Relaxed structures: Pm-3m ScRh3(110) on Im-3m W(110)

2 cells of ScRh3(110) on 6 of W(110), with [1-10] along [1-1-1]; the film is strained by −0.6% and −0.6% in the plane and +0.6% along its normal. The learned potential PET-MAD placed the film on the substrate, for up to three pairs of terminations. DFT then relaxed up to 6 Å on each side of the interface, with the rest of the substrate held and the rest of the film rigid, and the same atoms of each slab alone.

The interface (30 Rh, 10 Sc and 36 W atoms), relaxed in r2SCAN+rVV10:
76
Lattice="-5.4713 0 0 0 -7.7376 0 0 0 38.4" pbc="T T F"
W -4.559 -6.445 6.505
W -1.823 -6.445 6.505
W -5.47 -3.866 6.505
W -2.735 -3.866 6.505
W -3.647 -1.287 6.505
W -0.911 -1.287 6.505
W -5.47 -7.736 8.656
W -2.734 -7.736 8.656
W -3.646 -5.157 8.656
W -0.911 -5.157 8.656
W -4.558 -2.578 8.656
W -1.823 -2.578 8.656
W -4.559 -6.448 10.884
W -1.824 -6.448 10.884
W -2.736 -3.869 10.884
W 0 -3.869 10.884
W -3.647 -1.29 10.884
W -0.912 -1.29 10.884
W -3.643 -5.163 13.117
W -0.911 -5.163 13.111
W -4.559 -2.575 13.112
W -1.827 -2.576 13.117
W -2.736 0 13.117
W 0 0 13.126
W -5.468 -3.869 15.318
W -2.733 -3.87 15.324
W -4.547 -6.458 15.359
W -1.812 -6.454 15.379
W -3.658 -1.285 15.38
W -0.923 -1.281 15.359
W -0.827 -5.116 17.539
W -4.634 -2.622 17.544
W -3.605 -5.12 17.566
W -1.855 -2.62 17.566
W -2.742 -0.001 17.633
W -0.006 -0.001 17.646
Rh -4.214 -6.296 19.616
Rh -1.518 -6.317 19.561
Rh -4.005 -1.391 19.57
Rh -1.306 -1.42 19.618
Rh -2.762 -3.854 19.849
Sc -0.023 -3.857 20.559
Rh -2.759 -7.723 21.316
Sc -0.026 -7.722 21.377
Rh -1.413 -5.616 22.242
Rh -4.105 -2.091 22.244
Rh -4.123 -5.641 22.295
Rh -1.393 -2.071 22.294
Sc -2.758 -3.854 23.728
Rh -0.022 -3.855 23.706
Sc -2.756 -7.724 23.816
Rh -0.02 -7.724 23.842
Rh -4.125 -5.79 25.124
Rh -1.389 -5.789 25.124
Rh -4.125 -1.921 25.124
Rh -1.389 -1.92 25.124
Rh -2.758 -7.725 26.508
Sc -0.022 -7.724 26.508
Rh -2.758 -3.856 26.508
Sc -0.022 -3.855 26.508
Rh -4.13 -5.79 27.88
Rh -1.383 -5.79 27.881
Rh -4.13 -1.921 27.88
Rh -1.383 -1.921 27.881
Sc -2.758 -7.723 29.226
Sc -2.758 -3.854 29.226
Rh -0.02 -7.726 29.294
Rh -0.02 -3.857 29.294
Rh -4.11 -5.791 30.647
Rh -1.399 -5.79 30.646
Rh -4.11 -1.922 30.647
Rh -1.399 -1.921 30.646
Rh -2.75 -7.726 31.898
Sc -0.015 -7.723 31.93
Rh -2.75 -3.857 31.898
Sc -0.015 -3.854 31.93

The strained slab of Pm-3m ScRh3(110) alone (30 Rh and 10 Sc atoms), relaxed in r2SCAN+rVV10:
40
Lattice="-5.4713 0 0 0 -7.7376 0 0 0 25.6" pbc="T T F"
Rh -4.098 -5.79 6.704
Rh -1.404 -5.789 6.703
Rh -4.098 -1.921 6.704
Rh -1.404 -1.92 6.703
Rh -2.751 -7.724 7.912
Rh -2.751 -3.855 7.912
Sc -0.016 -7.723 7.957
Sc -0.016 -3.854 7.957
Rh -4.136 -5.789 9.338
Rh -1.367 -5.789 9.338
Rh -4.136 -1.92 9.338
Rh -1.367 -1.92 9.338
Sc -2.751 -7.723 10.686
Rh -0.016 -7.723 10.728
Sc -2.751 -3.854 10.686
Rh -0.016 -3.855 10.728
Rh -4.12 -5.789 12.082
Rh -1.383 -5.788 12.082
Rh -4.12 -1.921 12.082
Rh -1.383 -1.919 12.082
Rh -2.752 -7.724 13.466
Sc -0.016 -7.723 13.466
Rh -2.752 -3.855 13.466
Sc -0.016 -3.855 13.466
Rh -4.124 -5.79 14.838
Rh -1.378 -5.789 14.839
Rh -4.124 -1.921 14.838
Rh -1.378 -1.92 14.839
Sc -2.752 -7.722 16.184
Sc -2.752 -3.853 16.184
Rh -0.014 -7.726 16.252
Rh -0.014 -3.857 16.252
Rh -4.104 -5.79 17.606
Rh -1.394 -5.79 17.604
Rh -4.104 -1.921 17.606
Rh -1.394 -1.921 17.604
Rh -2.745 -7.726 18.857
Sc -0.009 -7.723 18.888
Rh -2.745 -3.857 18.857
Sc -0.009 -3.854 18.888
